Relaxed structures from a DFT study of the reaction O-H* + Sn(iPr)(NMe2)3 → O-Sn(iPr)(NMe2)2* + HNMe2 (first ligand exchange) on hydroxylated wurtzite ZnO(0001), with 5.6 bridging OH per nm²

They can include metastable forms and reference structures, such as a clean host or a free molecule. Learned potentials proposed many of the starting structures, and made any amorphous part.

A slab (C7H30N2O54SnZn48), relaxed in r2SCAN+rVV10 with the first 54 atoms held:
142
Lattice="11.174 0 0 -5.587 9.677 0 0 0 30" pbc="T T F"
H 0.863 1.576 6
H 6.45 1.576 6
H 0.863 4.802 6
H 6.45 4.801 6
H 0.863 8.027 6
H 6.45 8.027 6
O 0.86 1.577 6.964
O 6.447 1.577 6.964
O 3.672 3.197 6.997
O 9.259 3.197 6.997
O 0.86 4.803 6.964
O 6.447 4.803 6.964
O -1.915 6.423 6.997
O 3.672 6.423 6.997
O 0.86 8.028 6.964
O 6.447 8.029 6.964
O -1.915 9.648 6.997
O 3.672 9.649 6.997
Zn 4.475 1.585 7.592
Zn 10.062 1.585 7.592
Zn 1.898 3.19 7.625
Zn 7.486 3.19 7.625
Zn -1.112 4.81 7.592
Zn 4.475 4.81 7.592
Zn -3.689 6.416 7.625
Zn 1.899 6.416 7.625
Zn -1.112 8.036 7.592
Zn 4.475 8.036 7.592
Zn -3.689 9.642 7.625
Zn 1.898 9.642 7.625
O 4.606 1.587 9.586
O 10.193 1.587 9.586
O 1.751 3.179 9.559
O 7.339 3.179 9.559
O -0.981 4.812 9.586
O 4.606 4.812 9.586
O 1.752 6.405 9.559
O 7.339 6.405 9.559
O -0.981 8.038 9.586
O 4.606 8.038 9.586
O -3.836 9.63 9.559
O 1.751 9.63 9.559
Zn 3.638 3.2 10.166
Zn 9.225 3.2 10.166
Zn -1.949 6.425 10.166
Zn 3.638 6.425 10.166
Zn -1.949 9.651 10.166
Zn 3.638 9.651 10.166
Zn 0.864 1.565 10.272
Zn 6.451 1.565 10.272
Zn 0.864 4.791 10.272
Zn 6.451 4.79 10.272
Zn 0.864 8.016 10.272
Zn 6.451 8.016 10.272
O 3.585 3.193 12.129
O 9.164 3.184 12.123
O -2.013 6.419 12.121
O 3.583 6.419 12.133
O 3.584 9.645 12.129
O -2.011 9.654 12.124
O 0.887 1.571 12.23
O 6.474 1.578 12.23
O 0.892 4.8 12.231
O 6.471 4.796 12.232
O 0.892 8.027 12.231
O 6.471 8.031 12.232
Zn -1.033 4.801 12.646
Zn -1.033 8.038 12.647
Zn 4.559 1.581 12.685
Zn 10.146 1.58 12.684
Zn 4.556 4.804 12.684
Zn 4.556 8.034 12.685
Zn 1.783 3.181 12.955
Zn 7.369 3.187 12.969
Zn 1.78 6.414 12.962
Zn 7.358 6.413 12.951
Zn -3.805 9.639 12.97
Zn 1.783 9.646 12.956
O 4.544 1.576 14.612
O 10.131 1.584 14.61
O -1.068 4.802 14.565
O 4.53 4.802 14.614
O -1.068 8.036 14.565
O 4.53 8.037 14.616
O 1.801 3.177 14.962
O 7.39 3.193 14.978
O 1.791 6.415 14.983
O 7.37 6.414 14.96
O -3.784 9.635 14.979
O 1.802 9.654 14.963
Zn -1.882 6.419 15.244
Zn 3.715 3.183 15.316
Zn 9.311 3.196 15.322
Zn 3.717 6.419 15.311
Zn -1.864 9.641 15.323
Zn 3.715 9.656 15.317
Zn 0.654 4.789 15.529
Zn 0.655 8.044 15.53
Zn 0.679 1.579 15.587
Zn 6.265 1.576 15.59
Zn 6.262 4.799 15.574
Zn 6.261 8.032 15.576
O -0.309 3.242 16.696
O 5.28 3.183 16.71
O -0.384 6.421 16.677
O 5.286 6.42 16.707
O -0.308 9.598 16.696
O 5.279 9.661 16.712
H -2.767 4.959 17.519
H -2.747 7.909 17.509
H -0.519 3.474 17.616
H -0.513 9.374 17.619
H 10.73 0.052 17.661
H 5.144 3.143 17.66
H 2.362 5.112 17.718
H 5.144 6.426 17.658
H 2.377 7.677 17.7
H 8.154 3.481 18.451
C 8.436 4.541 18.531
C -2.731 8.298 18.533
H -3.02 9.358 18.48
Sn -0.393 6.417 18.612
C 2.346 5.142 18.814
C 2.356 7.666 18.796
N -1.404 4.676 19.096
H 7.655 5.046 19.125
H 3.392 5.114 19.146
H 3.4 7.693 19.131
H -3.513 7.771 19.104
N -1.401 8.159 19.106
H 1.872 8.589 19.123
H 1.858 4.227 19.159
C 1.659 6.41 19.316
H 1.648 6.418 20.411
H -1.622 3.15 20.523
C -1.354 4.214 20.47
C -1.366 8.595 20.489
H -1.634 9.658 20.558
H -0.343 4.319 20.873
H -0.359 8.483 20.901
H -2.045 4.753 21.141
H -2.063 8.044 21.143

A slab (C7H30N2O54SnZn48), relaxed in r2SCAN+rVV10 with the first 54 atoms held:
142
Lattice="11.174 0 0 -5.587 9.677 0 0 0 30" pbc="T T F"
H 0.863 1.576 6
H 6.45 1.576 6
H 0.863 4.802 6
H 6.45 4.802 6
H 0.863 8.027 6
H 6.45 8.027 6
O 0.86 1.577 6.964
O 6.447 1.577 6.964
O 3.672 3.197 6.997
O 9.259 3.197 6.997
O 0.86 4.803 6.964
O 6.447 4.803 6.964
O -1.915 6.423 6.997
O 3.672 6.423 6.997
O 0.86 8.028 6.964
O 6.447 8.029 6.964
O -1.915 9.648 6.997
O 3.672 9.648 6.997
Zn 4.475 1.585 7.592
Zn 10.062 1.585 7.592
Zn 1.898 3.19 7.626
Zn 7.486 3.19 7.626
Zn -1.112 4.81 7.592
Zn 4.475 4.81 7.592
Zn -3.688 6.416 7.626
Zn 1.898 6.416 7.626
Zn -1.112 8.036 7.592
Zn 4.475 8.036 7.592
Zn -3.688 9.642 7.626
Zn 1.898 9.642 7.626
O 4.606 1.587 9.586
O 10.193 1.587 9.586
O 1.752 3.179 9.559
O 7.339 3.179 9.559
O -0.981 4.812 9.586
O 4.606 4.812 9.586
O 1.752 6.405 9.559
O 7.339 6.405 9.559
O -0.981 8.038 9.586
O 4.606 8.038 9.586
O -3.836 9.63 9.559
O 1.752 9.63 9.559
Zn 3.638 3.2 10.166
Zn 9.225 3.2 10.166
Zn -1.949 6.425 10.166
Zn 3.638 6.425 10.166
Zn -1.949 9.651 10.166
Zn 3.638 9.651 10.166
Zn 0.864 1.565 10.272
Zn 6.451 1.565 10.272
Zn 0.864 4.791 10.272
Zn 6.451 4.79 10.272
Zn 0.864 8.016 10.272
Zn 6.451 8.016 10.272
O 3.565 3.15 12.12
O 9.188 3.219 12.138
O -1.973 6.442 12.138
O 3.607 6.381 12.121
O -1.974 9.578 12.131
O 3.592 9.63 12.133
O 0.877 1.604 12.219
O 6.474 1.609 12.233
O 0.857 4.788 12.232
O 6.48 4.831 12.227
O 0.89 8.022 12.235
O 6.445 8.054 12.223
Zn 4.543 1.543 12.656
Zn 10.139 1.585 12.672
Zn 4.555 4.753 12.659
Zn 4.538 8.003 12.703
Zn -1.039 4.838 12.779
Zn -0.996 8.002 12.83
Zn 7.388 3.226 12.92
Zn 1.792 6.389 12.912
Zn 7.398 6.461 12.913
Zn 1.775 9.648 12.913
Zn -3.795 9.672 12.881
Zn 1.774 3.204 12.984
O 4.534 1.426 14.578
O 10.079 1.567 14.598
O 4.568 4.594 14.577
O 4.485 7.926 14.649
O -1.127 4.866 14.709
O -0.911 7.983 14.784
O 1.781 0.044 14.864
O 7.366 0.044 14.912
O 1.879 6.326 14.876
O 7.34 6.542 14.895
O 1.796 3.198 14.985
O 7.373 3.282 14.971
Zn 9.308 3.194 15.337
Zn 3.751 6.229 15.316
Zn -1.927 9.542 15.331
Zn 3.7 9.606 15.284
Zn 6.306 1.664 15.357
Zn 3.71 3.027 15.355
Zn 6.326 4.929 15.381
Zn 6.289 8.15 15.398
Zn 0.655 1.602 15.562
Zn 0.667 4.812 15.639
Zn -1.897 6.457 15.617
Zn 0.952 7.937 15.567
O 5.29 9.582 16.631
O -0.329 3.082 16.713
O 5.146 5.934 16.767
O 5.037 2.433 16.868
O -0.04 6.217 16.883
O -1.373 9.412 17.289
H 4.577 0.618 17.493
H 5.374 3.093 17.484
H 8.313 0.425 17.602
H 4.865 5.56 17.606
H 3.437 7.755 17.645
N 1.422 8.423 17.592
H 5.216 9.48 17.584
H 6.59 0.815 17.735
H -0.415 3.067 17.669
H 7.58 5.005 17.688
N -2.535 6.841 17.68
H 6.567 7.252 17.701
H -3.535 8.69 17.741
H 2.2 6.484 17.789
C 7.352 0.091 18.028
H -1.839 4.879 17.961
C 2.455 7.506 18.074
C -3.668 7.666 18.089
Sn -0.574 7.659 18.128
C -2.725 5.479 18.178
H 7.465 0.146 19.124
H 2.567 7.547 19.171
H -3.769 7.698 19.189
H -2.926 5.447 19.259
H 5.102 0.43 20.116
C -0.453 7.923 20.297
H -2.063 9.386 20.408
H 0.623 7.902 20.5
C -1 9.305 20.649
H -0.763 5.83 20.852
H -2.217 6.825 20.925
C -1.139 6.826 21.098
H -0.89 9.496 21.723
H -0.986 6.984 22.172

A slab (C7H30N2O54SnZn48), relaxed in r2SCAN+rVV10 with the first 54 atoms held:
142
Lattice="11.174 0 0 -5.587 9.677 0 0 0 30" pbc="T T F"
H 0.863 1.576 6
H 6.45 1.576 6
H 0.863 4.802 6
H 6.45 4.801 6
H 0.863 8.027 6
H 6.45 8.027 6
O 0.86 1.577 6.964
O 6.447 1.577 6.964
O 3.672 3.197 6.997
O 9.259 3.197 6.997
O 0.86 4.803 6.964
O 6.447 4.803 6.964
O -1.915 6.423 6.997
O 3.672 6.423 6.997
O 0.86 8.028 6.964
O 6.447 8.029 6.964
O -1.915 9.648 6.997
O 3.672 9.649 6.997
Zn 4.475 1.585 7.592
Zn 10.062 1.585 7.592
Zn 1.898 3.19 7.625
Zn 7.486 3.19 7.625
Zn -1.112 4.81 7.592
Zn 4.475 4.81 7.592
Zn -3.689 6.416 7.625
Zn 1.899 6.416 7.625
Zn -1.112 8.036 7.592
Zn 4.475 8.036 7.592
Zn -3.689 9.642 7.625
Zn 1.898 9.642 7.625
O 4.606 1.587 9.586
O 10.193 1.587 9.586
O 1.751 3.179 9.559
O 7.339 3.179 9.559
O -0.981 4.812 9.586
O 4.606 4.812 9.586
O 1.752 6.405 9.559
O 7.339 6.405 9.559
O -0.981 8.038 9.586
O 4.606 8.038 9.586
O -3.836 9.63 9.559
O 1.751 9.63 9.559
Zn 3.638 3.2 10.166
Zn 9.225 3.2 10.166
Zn -1.949 6.425 10.166
Zn 3.638 6.425 10.166
Zn -1.949 9.651 10.166
Zn 3.638 9.651 10.166
Zn 0.864 1.565 10.272
Zn 6.451 1.565 10.272
Zn 0.864 4.791 10.272
Zn 6.451 4.79 10.272
Zn 0.864 8.016 10.272
Zn 6.451 8.016 10.272
O 3.62 3.156 12.128
O 9.211 3.227 12.127
O 3.58 6.406 12.136
O -1.989 6.459 12.142
O -1.987 9.611 12.126
O 3.575 9.658 12.137
O 0.873 1.564 12.209
O 6.478 1.591 12.241
O 0.895 4.779 12.241
O 6.457 4.811 12.211
O 6.427 8.02 12.205
O 0.89 8.027 12.251
Zn 4.557 1.532 12.723
Zn 10.144 1.59 12.694
Zn 4.552 4.792 12.693
Zn -1.024 4.852 12.707
Zn 4.533 8.034 12.704
Zn -1.014 8.045 12.807
Zn 1.812 3.142 12.903
Zn 7.398 3.226 12.892
Zn 1.779 6.403 12.947
Zn 7.355 6.43 12.913
Zn -3.808 9.617 12.901
Zn 1.777 9.649 12.958
O 10.111 1.633 14.623
O 4.505 4.748 14.622
O -1.009 4.935 14.65
O 4.431 8.037 14.634
O 4.569 1.441 14.656
O -0.948 8.056 14.753
O -3.867 9.59 14.839
O 1.866 3.067 14.903
O 7.464 3.305 14.882
O 7.303 6.442 14.877
O 7.355 0.042 15.001
O 1.772 6.33 14.981
Zn 9.298 0.019 15.338
Zn 3.772 3.085 15.33
Zn -1.813 3.283 15.311
Zn 3.711 6.375 15.325
Zn 6.363 1.729 15.376
Zn 0.784 4.648 15.381
Zn -1.98 6.497 15.355
Zn 0.709 1.505 15.545
Zn 6.266 4.845 15.55
Zn -1.997 9.594 15.488
Zn 0.811 8.017 15.585
Zn 6.229 8.041 15.553
O 5.415 3.122 16.628
O 10.89 0.001 16.679
O -0.22 3.303 16.66
O 5.275 6.404 16.691
O -1.617 6.674 17.26
O -1.995 9.65 17.365
H 2.94 8.625 17.536
H 10.859 0.024 17.64
H 5.326 2.935 17.569
H -0.295 3.383 17.615
H 2.292 6.294 17.65
H 5.169 6.383 17.646
N 0.94 7.94 17.642
H 7.307 0.226 17.806
H 0.565 5.874 17.802
H -2.082 6.038 17.807
C 1.997 8.876 18.05
C 1.331 6.595 18.092
Sn -1.027 8.454 18.529
H 4.239 1.773 18.754
H 2.192 8.832 19.126
H 1.453 6.555 19.184
H 5.82 2.344 19.405
H -3.083 5.789 19.47
C 4.94 1.685 19.589
H -1.399 5.262 19.68
N 5.307 0.312 19.755
C -2.193 5.883 20.103
H -3.779 8.186 20.186
C -1.776 7.336 20.274
H 4.45 2.099 20.489
C 6.12 0.102 20.916
H 7.076 0.66 20.873
C -2.912 8.176 20.855
H -0.931 7.376 20.968
H 0.793 8.723 21.036
H -2.602 9.211 21.014
H -2.463 5.446 21.071
H 5.619 0.422 21.849
H -3.246 7.77 21.817
